Relaxed surfaces of HfSc2O5 (C2/c)

Miller indices refer to the conventional cell with roughly a = 10.7 Å, b = 5.4 Å, c = 7.4 Å, beta = 111.4°. A slab's termination, or an adsorbate's site, needn't be the most stable one. Unless it was free, the lattice is the bulk crystal's, which may come from another functional.

A (10-1) slab (12 Hf, 60 O and 24 Sc atoms), relaxed in r2SCAN:
96
Lattice="10.5734 0 0 0 10.6874 0 0 0 25.4685" pbc="T T F"
O 1.366 1.07 7.641
O 6.639 6.995 7.693
O 2.518 8.813 8.331
O 8.013 4.477 8.429
O 7.803 9.888 8.363
O 2.714 3.572 8.454
Sc 0.772 2.625 8.613
Sc 6.051 5.416 8.61
O 4.125 0.753 8.875
O 9.411 7.271 8.892
Sc 0.666 8.098 8.864
Sc 5.953 10.61 8.871
Hf 2.192 0.025 9.022
O 9.369 1.898 8.964
O 4.078 6.116 8.983
O 5.688 3.323 9.125
Hf 7.482 8.009 9.101
O 0.4 4.686 9.202
Hf 7.644 2.834 9.437
Hf 2.361 5.187 9.522
O 0.306 9.861 9.515
O 5.584 8.866 9.571
Sc 9.101 0.037 9.791
Sc 3.937 2.559 9.755
Sc 9.217 5.473 9.765
Sc 3.805 7.973 9.772
O 7.012 0.942 10.207
O 1.78 1.776 10.197
O 7.059 6.225 10.215
O 1.728 7.098 10.209
O 8.18 9.091 11.019
O 2.874 9.598 10.967
O 8.196 3.77 11.065
O 2.949 4.24 11.111
O 9.301 0.883 11.78
O 4.064 1.803 11.753
O 9.335 6.225 11.774
O 4.006 7.114 11.8
Sc 7.241 0.001 12.149
Sc 1.929 2.628 12.135
Sc 7.206 5.42 12.15
Sc 1.954 7.973 12.172
O 0.149 3.488 12.463
O 5.442 4.528 12.472
O 0.166 8.809 12.484
O 5.438 9.904 12.502
Hf 3.531 10.662 12.565
Hf 8.851 2.672 12.734
Hf 8.851 8.016 12.734
Hf 3.598 5.369 12.903
O 1.687 0.816 12.996
O 6.98 1.856 13.006
O 1.692 6.127 12.967
O 6.964 7.223 12.984
Sc 5.2 2.715 13.333
Sc 10.462 5.343 13.319
Sc 5.175 8.058 13.297
Sc 10.497 10.611 13.318
O 3.066 3.541 13.716
O 8.402 4.461 13.688
O 3.123 8.917 13.669
O 8.368 9.806 13.695
O 4.18 1.104 14.357
O 9.507 1.573 14.404
O 9.523 6.94 14.449
O 4.255 6.433 14.501
O 5.349 3.568 15.272
O 0.117 4.402 15.261
O 5.401 8.933 15.259
O 0.07 9.807 15.254
Sc 3.192 2.784 15.713
Sc 8.602 5.306 15.677
Sc 3.324 8.058 15.697
Sc 8.486 10.558 15.704
Hf 4.768 0.157 15.946
O 1.545 7.165 15.898
Hf 10.058 2.51 16.031
O 6.823 6.17 15.953
O 6.73 0.658 16.266
O 1.441 2.02 16.343
Hf 4.938 5.319 16.446
Hf 10.221 8.023 16.367
O 8.333 3.446 16.505
O 3.052 9.915 16.485
O 3.004 4.591 16.593
Sc 1.176 5.421 16.597
Sc 6.463 7.933 16.604
O 8.292 8.76 16.577
Sc 6.357 2.718 16.856
Sc 1.078 10.615 16.858
O 9.69 0.867 17.04
O 4.415 1.772 17.015
O 9.899 6.144 17.106
O 4.611 7.218 17.138
O 5.763 4.273 17.827
O 0.49 9.036 17.776

A (11-2) slab (8 Hf, 40 O and 16 Sc atoms), relaxed in r2SCAN:
64
Lattice="6.0094 0 0 -1.1741 10.8153 0 0 0 27.2476" pbc="T T F"
O 0.077 7.458 7.751
O 1.806 9.857 8.221
O -1.135 10.692 8.253
Sc 4.119 0.515 8.581
O 2.501 1.971 8.73
O 5.151 2.489 8.662
Hf 0.099 9.145 8.793
O 4.346 5.439 8.89
Sc 0.195 6.096 9.059
Hf 3.603 3.587 9.184
Sc 0.736 1.403 9.468
O 1.833 4.877 9.477
Sc 3.095 6.811 9.722
O 4.395 8.257 9.957
O 1.207 7.631 10.074
O 4.625 0.572 10.596
O 0.066 10.457 10.641
O 0.579 2.637 11.198
O 3.716 3.547 11.171
Sc 4.197 9.589 11.448
Sc 1.622 4.289 11.573
O 2.893 6.211 11.654
O 0.113 5.657 11.761
Hf 4.886 1.933 12.091
Hf 1.222 7.467 12.153
O 2.327 9.164 12.204
Sc 0.854 10.538 12.537
O -0.426 8.548 12.618
Sc 4.373 5.13 12.675
O -0.046 0.464 13.028
O 3.07 1.39 12.971
O 2.354 4.334 13.576
O 4.969 3.363 13.672
O 1.359 7.233 14.22
O 4.253 6.307 14.276
Sc 2.95 2.567 14.573
O 0.566 9.964 14.63
Sc -0.715 7.975 14.711
O 3.822 9.348 15.044
Hf 0.091 0.23 15.094
Hf 2.437 5.764 15.157
O 1.201 2.04 15.487
O 4.43 1.486 15.593
Sc -0.308 3.408 15.675
Sc 1.952 8.923 15.799
O 0.734 5.06 16.05
O 3.607 4.15 16.077
O 0.074 8.056 16.607
O 2.697 7.125 16.652
O 0.107 0.066 17.173
O 1.754 10.255 17.291
Sc 4.228 0.886 17.526
O 5.49 2.82 17.771
Sc 0.577 6.294 17.78
Hf 3.72 4.11 18.064
Sc 1.118 1.601 18.189
O 2.977 2.258 18.357
O 4.821 5.726 18.518
Hf 0.041 9.367 18.455
O 2.172 5.208 18.586
Sc 3.204 7.182 18.666
O 1.274 7.82 18.994
O 4.343 8.655 19.026
O 1.237 0.239 19.497

A (31-4) slab (12 Hf, 60 O and 24 Sc atoms), relaxed in r2SCAN:
96
Lattice="9.6552 0 0 0.052 11.8469 0 0 0 26.3006" pbc="T T F"
O 2.201 9.436 7.802
O 1.69 0.596 8.223
O 0.528 2.982 8.5
O 6.709 7.698 8.603
O 8.518 5.363 8.713
O 1.021 6.886 8.681
Sc 8.617 7.471 8.817
Sc 2.517 2.279 8.865
Hf 1.177 10.703 8.883
O 2.782 4.419 8.975
Hf 0.812 4.898 9.045
O 9.105 9.591 9.037
O 7.145 0.332 9.127
Sc 8.808 1.618 9.08
Sc 2.491 8.075 9.089
O 4.599 2.431 9.2
O 7.562 2.775 10.105
O 9.554 0.2 10.251
Hf 5.935 1.461 10.327
O 5.794 5.38 10.338
O 4.054 7.828 10.349
Sc 4.222 4.129 10.414
Hf 6.092 7.447 10.403
O 2.225 9.841 10.37
Sc 7.916 10.635 10.351
Sc 7.703 4.747 10.48
O 6.253 9.509 10.742
O 4.42 0.107 10.814
O 8.123 7.02 10.78
O 2.345 2.494 10.907
Sc 4.334 9.983 10.891
O 0.338 4.857 10.967
O 5.028 2.693 11.849
O 7.253 0.429 11.876
O 3.111 5.101 11.89
O 1.457 7.655 12.032
O 9.221 10.087 12.09
Sc 3.296 1.148 12.159
Sc 9.489 0.512 12.313
Sc 9.455 6.504 12.338
Hf 1.584 3.787 12.378
Sc 3.384 7.01 12.408
Hf 1.551 9.693 12.474
O 1.818 11.736 12.482
O 9.624 2.493 12.64
O 7.709 4.976 12.625
O 3.633 9.374 12.642
O 5.508 7.296 12.653
O 2.79 2.725 13.647
O 4.665 0.648 13.659
O 0.589 5.046 13.675
O 8.329 7.528 13.66
Hf 6.747 0.329 13.826
O 6.532 10.133 13.819
Sc 4.914 3.011 13.892
Hf 6.714 6.235 13.922
Sc 8.498 3.518 13.963
Sc 8.465 9.509 13.987
Sc 5.002 8.874 14.142
O 8.784 11.782 14.21
O 6.841 2.366 14.268
O 5.187 4.921 14.411
O 1.045 9.592 14.425
O 3.27 7.328 14.452
O 7.96 5.165 15.334
Sc 3.964 0.039 15.409
O 5.953 7.528 15.393
O 0.175 3.002 15.521
O 3.878 9.914 15.487
O 2.045 0.512 15.559
Sc 0.595 5.275 15.821
O 6.073 0.18 15.931
Hf 2.206 2.575 15.897
Sc 4.076 5.893 15.887
Sc 0.434 11.233 15.949
O 4.244 2.193 15.952
O 2.504 4.641 15.963
Hf 2.363 8.561 15.974
O 8.399 9.822 16.05
O 0.736 7.247 16.196
O 3.699 7.591 17.101
Sc 5.807 1.946 17.212
Sc 9.145 8.403 17.221
O 1.153 9.689 17.174
O 8.848 0.431 17.264
Hf 7.486 5.124 17.256
O 5.516 5.602 17.325
Sc 5.781 7.742 17.435
Hf 7.173 11.165 17.418
Sc 9.336 2.551 17.484
O 7.277 3.136 17.62
O 9.436 4.659 17.587
O 1.589 2.323 17.697
O 7.771 7.039 17.801
O 6.608 9.425 18.078
O 6.097 0.586 18.498

A (100) slab (6 Hf, 30 O and 12 Sc atoms), relaxed in r2SCAN:
48
Lattice="5.3437 0 0 0 7.3725 0 0 0 28.7043" pbc="T T F"
O 4.417 0.37 7.542
O 0.927 4.056 7.542
Sc 2.774 1.114 8.128
Sc 2.569 4.8 8.128
O 3.541 3.002 8.505
O 1.803 6.688 8.505
Hf 0.006 3.649 9.252
Hf 5.337 7.336 9.252
O 1.039 1.823 9.366
O 4.304 5.509 9.366
O 3.516 0.712 10.089
O 1.828 4.399 10.089
Sc 2.688 2.553 10.727
Sc 2.656 6.239 10.727
O 4.518 3.267 11.178
O 0.826 6.953 11.178
O 1.84 2.4 12.508
O 3.504 6.086 12.508
Sc 0.004 3.15 12.985
Sc 5.34 6.836 12.985
O 4.471 1.295 13.562
O 0.873 4.981 13.562
O 1.633 0.139 14.352
Hf 2.672 1.982 14.352
O 3.711 3.825 14.352
Hf 2.672 5.668 14.352
O 0.873 2.669 15.142
O 4.471 6.356 15.142
Sc 5.34 0.814 15.719
Sc 0.004 4.5 15.719
O 3.504 1.564 16.196
O 1.84 5.251 16.196
O 0.826 0.698 17.526
O 4.518 4.384 17.526
Sc 2.656 1.411 17.977
Sc 2.688 5.098 17.977
O 1.828 3.252 18.615
O 3.516 6.938 18.615
O 4.304 2.141 19.339
O 1.039 5.828 19.339
Hf 5.337 0.315 19.452
Hf 0.006 4.001 19.452
O 1.803 0.963 20.199
O 3.541 4.649 20.199
Sc 2.569 2.85 20.576
Sc 2.774 6.537 20.576
O 0.927 3.594 21.163
O 4.417 7.281 21.163

A (001) slab (8 Hf, 40 O and 16 Sc atoms), relaxed in r2SCAN:
64
Lattice="6.0094 0 0 -1.2577 9.573 0 0 0 28.7089" pbc="T T F"
O -0.278 7.071 7.167
Hf 0.014 8.867 7.83
O 1.274 1.297 7.866
O 5.469 4.104 8.367
O 1.839 8.966 8.523
Sc -0.427 5.924 8.815
Sc 3.068 1.473 9.175
Sc 0.42 2.703 9.163
O 2.439 3.374 9.228
O 4.811 8.405 9.298
Sc 2.841 7.569 9.585
O 1.386 6.182 9.694
O 4.962 1.393 9.839
O 4.021 5.969 10.363
O 1.755 1.044 10.669
Hf 2.373 4.671 10.731
Hf -0.01 0.079 11.037
O 0.7 3.563 11.267
O 3.035 8.42 11.347
O 3.426 3.359 11.954
O -0.262 8.114 12.002
Sc 1.969 2.076 12.534
Sc 4.274 6.79 12.455
O 2.219 6.03 12.56
O -0.15 1.252 12.701
Sc 5.258 3.372 12.749
Sc 1.56 8.192 12.834
O -0.614 5.344 13.243
O 3.007 0.571 13.363
O 1.247 3.337 14.004
O 3.613 8.132 13.988
Hf 1.194 5.388 14.253
Hf 4.759 0.605 14.456
O 4.707 2.657 14.705
O 1.083 7.435 14.721
O 2.947 5.423 15.346
O 0.558 0.649 15.466
Sc 3.136 7.375 15.875
Sc 0.695 2.622 15.96
O 0.094 4.741 16.008
O 2.477 9.536 16.149
Sc 3.985 3.918 16.175
Sc 0.422 8.776 16.254
O 4.958 7.453 16.707
O 2.527 2.635 16.755
O 5.253 2.43 17.442
O 1.661 7.147 17.362
Hf -0.045 5.914 17.672
Hf 3.58 1.323 17.978
O 4.199 4.949 18.04
O 1.933 0.025 18.346
O 0.992 4.601 18.87
O 3.31 9.385 19.015
Sc 1.855 7.998 19.124
O -0.115 7.162 19.411
O 3.514 2.619 19.481
Sc 5.533 3.29 19.546
Sc 2.885 4.521 19.534
Sc 0.372 0.07 19.894
O 2.857 6.6 20.186
O 0.485 1.889 20.342
O 4.679 4.697 20.843
Hf 4.682 6.7 20.879
O -1.036 8.496 21.542

A (10-1) slab (20 Hf, 100 O and 40 Sc atoms), relaxed in r2SCAN with the first 60 atoms held:
160
Lattice="10.5734 0 0 0 10.6874 0 0 0 32.4475" pbc="T T F"
O 1.684 0.829 12.942
O 6.97 1.843 12.942
O 1.684 6.173 12.942
O 6.97 7.186 12.942
Sc 5.218 2.691 13.396
Sc 10.504 5.325 13.396
Sc 5.218 8.035 13.396
Sc 10.504 10.668 13.396
O 3.049 3.542 13.639
O 8.336 4.474 13.639
O 3.049 8.885 13.639
O 8.336 9.818 13.639
O 4.159 1.04 14.479
O 9.445 1.632 14.479
O 4.159 6.383 14.479
O 9.445 6.976 14.479
O 5.268 3.542 15.319
O 10.555 4.474 15.319
O 5.268 8.885 15.319
O 10.555 9.818 15.319
Sc 3.1 2.691 15.562
Sc 8.387 5.325 15.562
Sc 3.1 8.035 15.562
Sc 8.387 10.668 15.562
O 6.634 0.829 16.016
O 1.347 1.843 16.016
O 6.634 6.173 16.016
O 1.347 7.186 16.016
Hf 4.753 0 16.224
Hf 10.04 2.672 16.224
Hf 4.753 5.344 16.224
Hf 10.04 8.016 16.224
O 8.159 3.501 16.432
O 2.872 4.514 16.432
O 8.159 8.845 16.432
O 2.872 9.858 16.432
Sc 1.119 0.019 16.886
Sc 6.406 2.653 16.886
Sc 1.119 5.363 16.886
Sc 6.406 7.996 16.886
O 9.524 0.87 17.129
O 4.238 1.802 17.129
O 9.524 6.214 17.129
O 4.238 7.146 17.129
O 0.06 3.712 17.968
O 5.347 4.304 17.968
O 0.06 9.055 17.968
O 5.347 9.648 17.968
O 1.17 0.87 18.808
O 6.456 1.802 18.808
O 1.17 6.214 18.808
O 6.456 7.146 18.808
Sc 9.575 0.019 19.051
Sc 4.288 2.653 19.051
Sc 9.575 5.363 19.051
Sc 4.288 7.996 19.051
O 2.535 3.501 19.505
O 7.822 4.514 19.505
O 2.535 8.845 19.505
O 7.822 9.858 19.505
O 1.414 1.032 7.642
O 6.7 6.984 7.642
O 2.583 8.819 8.332
O 7.869 9.885 8.332
O 2.778 3.551 8.417
O 8.065 4.466 8.417
Sc 0.82 2.605 8.573
Sc 6.107 5.411 8.573
Sc 0.718 8.1 8.815
Sc 6.005 10.604 8.815
O 4.178 0.756 8.876
O 9.465 7.26 8.876
Hf 2.251 0.014 9.048
O 9.422 1.89 8.961
O 4.135 6.126 8.962
Hf 7.537 8.002 9.048
O 5.733 3.336 9.144
O 0.447 4.679 9.144
Hf 7.695 2.831 9.438
Hf 2.408 5.185 9.438
O 5.642 8.866 9.527
O 0.355 9.838 9.527
Sc 9.153 0.037 9.793
Sc 3.989 2.551 9.766
Sc 9.276 5.464 9.765
Sc 3.866 7.98 9.793
O 7.049 0.928 10.166
O 1.819 1.789 10.172
O 7.106 6.228 10.172
O 1.762 7.088 10.166
O 8.206 9.086 10.982
O 2.919 9.618 10.982
O 8.246 3.769 11.054
O 2.959 4.247 11.054
O 9.325 0.893 11.795
O 4.091 1.788 11.782
O 9.377 6.228 11.782
O 4.038 7.123 11.795
Sc 7.216 0.001 12.105
Sc 1.918 2.619 12.092
Sc 7.205 5.396 12.092
Sc 1.93 8.016 12.105
O 0.158 3.502 12.504
O 5.444 4.514 12.505
O 0.16 8.847 12.541
O 5.447 9.856 12.54
Hf 8.851 8.027 12.659
Hf 3.566 10.677 12.662
Hf 8.862 2.654 12.782
Hf 3.575 5.361 12.78
Hf 5.931 5.326 19.668
Hf 0.644 8.034 19.666
Hf 5.94 0.011 19.786
Hf 0.654 2.66 19.789
O 4.058 0.831 19.907
O 9.345 1.841 19.906
O 4.061 6.174 19.943
O 9.348 7.186 19.944
Sc 2.289 -0.001 20.342
Sc 7.576 2.671 20.343
Sc 2.301 5.292 20.356
Sc 7.588 8.068 20.355
O 5.468 3.565 20.652
O 0.128 4.459 20.665
O 5.415 8.899 20.665
O 0.181 9.795 20.653
O 6.547 6.44 21.394
O 1.26 6.919 21.394
O 6.587 1.07 21.465
O 1.3 1.602 21.466
O 7.744 3.599 22.281
O 2.4 4.459 22.276
O 7.687 8.899 22.275
O 2.457 9.76 22.281
Sc 5.64 2.707 22.654
Sc 0.23 5.223 22.682
Sc 5.517 8.136 22.682
Sc 0.353 10.651 22.654
O 9.151 0.849 22.92
O 3.864 1.822 22.92
Hf 7.098 5.502 23.01
Hf 1.811 7.856 23.01
O 9.059 6.008 23.303
O 3.772 7.351 23.303
Hf 1.969 2.685 23.4
Hf 7.255 10.673 23.399
O 5.37 4.561 23.486
O 0.083 8.798 23.486
Sc 3.501 0.083 23.632
Sc 8.788 2.588 23.632
O 0.041 3.427 23.572
O 5.327 9.931 23.571
Sc 3.399 5.277 23.874
Sc 8.685 8.082 23.874
O 1.441 6.222 24.031
O 6.728 7.137 24.031
O 1.636 0.802 24.115
O 6.923 1.869 24.115
O 2.806 3.703 24.806
O 8.092 9.655 24.805

A (11-2) slab (12 Hf, 60 O and 24 Sc atoms), relaxed in r2SCAN with the first 34 atoms held:
96
Lattice="6.0094 0 0 -1.1741 10.8153 0 0 0 33.3147" pbc="T T F"
O 2.398 4.34 13.567
O 4.925 3.357 13.681
O 1.403 7.273 14.214
O 4.246 6.336 14.291
Sc 2.927 2.551 14.598
Sc -0.682 7.986 14.62
O 0.56 9.97 14.668
O 3.856 9.321 15.049
Hf 0.056 0.292 15.141
Hf 2.474 5.7 15.141
O 1.091 2.078 15.232
O 4.387 1.429 15.613
Sc 5.629 3.414 15.662
Sc 2.02 8.848 15.683
O 0.701 5.063 15.99
O 3.544 4.127 16.067
O 0.022 8.042 16.601
O 2.549 7.06 16.714
O 0.202 0.16 17.248
O 1.87 10.039 17.324
Sc 0.551 6.254 17.631
Sc 4.126 0.873 17.653
O 5.368 2.858 17.702
O 2.654 2.209 18.082
Hf 3.689 3.994 18.174
Hf 0.098 9.402 18.174
O 4.724 5.78 18.266
O 2.011 5.131 18.646
Sc 0.818 1.735 18.717
Sc 3.253 7.116 18.695
O 4.335 8.765 19.024
O 1.168 7.829 19.101
O 4.83 0.929 19.634
O 0.173 10.762 19.748
O 0.092 7.483 7.731
O 1.826 9.867 8.232
O -1.112 10.705 8.254
Sc 4.138 0.527 8.58
O 2.52 1.979 8.747
O 5.175 2.5 8.656
Hf 0.113 9.161 8.796
O 4.379 5.446 8.889
Sc 0.23 6.1 9.01
Hf 3.63 3.591 9.19
Sc 0.75 1.412 9.488
O 1.86 4.884 9.471
Sc 3.127 6.816 9.715
O 4.406 8.275 9.949
O 1.225 7.623 10.062
O 4.651 0.589 10.588
O 0.078 10.461 10.651
O 0.586 2.642 11.218
O 3.738 3.558 11.174
Sc 4.203 9.611 11.444
Sc 1.642 4.283 11.574
O 2.925 6.224 11.65
O 0.146 5.655 11.808
Hf 4.889 1.924 12.118
Hf 1.261 7.471 12.133
O 2.336 9.182 12.211
O -0.409 8.538 12.6
Sc 0.841 10.547 12.571
Sc 4.39 5.124 12.676
O 5.939 0.425 13.037
O 3.072 1.386 12.958
O 3.816 3.861 20.278
O 0.673 2.9 20.357
Sc 4.191 9.978 20.638
Sc 1.73 4.555 20.743
O 2.98 6.564 20.715
O 0.235 5.92 21.104
Hf 4.866 2.362 21.197
Hf 1.31 7.631 21.182
O 2.425 9.447 21.507
Sc 2.103 0.003 21.741
O -0.354 8.878 21.665
Sc 4.378 5.491 21.871
O 0.007 0.728 22.141
O 3.159 1.645 22.097
O 5.104 3.698 22.727
O 2.493 4.64 22.664
O 1.346 7.479 23.253
O 4.174 6.827 23.366
Sc -0.556 8.286 23.6
Sc 2.995 2.874 23.827
O 0.712 10.218 23.844
Hf 0.116 0.695 24.125
Sc 2.341 9.001 24.305
O 4.201 9.656 24.425
Hf 2.458 5.94 24.519
O 1.225 2.307 24.568
O 4.58 1.787 24.659
Sc -0.393 3.759 24.735
O 3.684 4.396 25.061
O 0.746 5.235 25.083
O 2.479 7.619 25.584

A (31-4) slab (18 Hf, 90 O and 36 Sc atoms), relaxed in r2SCAN with the first 52 atoms held:
144
Lattice="9.6552 0 0 0.052 11.8469 0 0 0 31.4716" pbc="T T F"
O 9.633 2.498 12.669
O 7.709 4.949 12.671
O 0.589 5.073 13.63
O 8.321 7.523 13.632
O 2.781 2.791 13.677
O 4.691 0.664 13.833
O 6.599 10.097 13.857
Hf 6.733 0.302 14.012
Sc 4.993 2.982 13.981
Sc 8.53 3.529 14.031
Hf 6.759 6.226 14.012
Sc 4.987 8.923 13.994
Sc 8.524 9.47 14.043
O 6.918 2.354 14.167
O 8.826 11.787 14.191
O 1.081 9.66 14.348
O 5.196 4.928 14.392
O 3.272 7.379 14.395
O 8 5.221 15.4
O 5.808 7.502 15.353
O 3.884 9.953 15.356
O 2.111 0.68 15.581
O 0.255 3.094 15.557
Hf 2.296 2.732 15.736
Sc 0.557 5.411 15.705
Hf 2.322 8.655 15.736
Sc 0.551 11.352 15.717
Sc 4.036 0.053 15.767
Sc 4.094 5.959 15.754
O 4.338 2.37 15.914
O 2.481 4.784 15.891
O 6.248 0.243 16.071
O 0.76 7.358 16.116
O 8.491 9.809 16.118
O 9.051 0.536 17.079
O 3.564 7.651 17.124
O 1.372 9.932 17.077
O 7.33 3.11 17.304
O 5.474 5.524 17.281
Sc 5.718 1.935 17.441
Sc 5.776 7.841 17.429
Sc 9.255 2.482 17.49
Hf 7.515 5.162 17.459
Sc 9.313 8.388 17.478
Hf 7.541 11.085 17.459
O 9.557 4.8 17.638
O 7.7 7.214 17.614
O 4.003 0.391 17.842
O 1.811 2.673 17.795
O 5.979 9.788 17.84
O 6.539 0.515 18.801
O 4.615 2.966 18.803
O 2.132 9.359 7.742
O 1.793 0.512 8.194
O 0.501 2.882 8.514
O 0.986 6.807 8.627
O 6.673 7.641 8.598
O 8.474 5.289 8.72
Sc 8.573 7.409 8.795
Hf 1.134 10.665 8.804
Sc 2.521 2.197 8.927
O 2.745 4.336 9.003
Hf 0.772 4.816 9.008
Sc 2.441 8.009 9.031
O 9.06 9.538 9.026
Sc 8.71 1.589 9.075
O 7.076 0.288 9.176
O 4.593 2.368 9.264
O 9.526 0.171 10.198
O 7.541 2.73 10.168
O 4.015 7.779 10.298
O 2.191 9.826 10.293
Hf 5.918 1.41 10.45
Sc 4.215 4.066 10.438
O 5.777 5.332 10.351
Hf 6.062 7.394 10.411
Sc 7.887 10.589 10.366
Sc 7.681 4.704 10.523
O 6.214 9.468 10.722
O 8.099 6.977 10.762
Sc 4.31 9.971 10.782
O 4.387 0.077 10.916
O 0.317 4.825 10.941
O 2.355 2.432 10.968
O 7.23 0.386 11.945
O 4.991 2.658 11.906
O 3.085 5.104 11.857
O 1.435 7.657 11.995
O 9.186 10.054 12.076
Sc 9.399 0.543 12.275
Sc 3.312 1.105 12.306
Hf 1.564 3.778 12.32
Sc 9.434 6.498 12.297
Sc 3.383 7.009 12.321
Hf 1.518 9.724 12.33
O 3.606 9.374 12.533
O 1.756 11.747 12.471
O 5.508 7.27 12.628
O 8.792 10.041 18.843
O 1.039 7.937 18.938
O 2.889 5.564 19.001
Hf 3.127 7.587 19.142
Hf 3.028 1.686 19.151
Sc 1.281 4.359 19.166
Sc 4.849 4.921 19.197
Sc 1.261 10.302 19.151
Sc 4.866 10.813 19.175
O 5.114 7.257 19.395
O 7.018 5.078 19.527
O 3.21 9.654 19.476
O 1.507 0.36 19.615
O 9.257 2.806 19.566
O 4.276 0.639 20.531
O 2.238 3.032 20.504
O 0.205 5.387 20.555
Sc 0.335 7.34 20.69
O 8.086 7.843 20.749
O 6.201 10.334 20.709
Sc 6.567 0.76 20.949
Sc 0.377 1.398 21.033
Hf 8.329 4.054 21.022
O 8.471 0.132 21.121
Sc 6.413 6.722 21.105
Hf 8.238 9.917 21.061
O 2.454 7.485 21.179
O 0.629 9.532 21.174
O 6.707 2.734 21.303
O 4.722 5.293 21.274
O 9.655 3.096 22.208
O 7.172 5.176 22.295
Sc 5.538 3.875 22.397
O 5.24 7.773 22.445
Sc 2.204 9.302 22.441
Hf 3.821 0.648 22.464
O 1.848 1.128 22.468
Sc 2.071 3.267 22.545
Hf 3.511 6.646 22.667
Sc 5.726 9.901 22.676
O 5.774 0.175 22.752
O 3.658 10.504 22.845
O 7.627 9.67 22.873
O 4.092 2.582 22.957
O 2.8 4.952 23.278
O 2.512 7.952 23.73
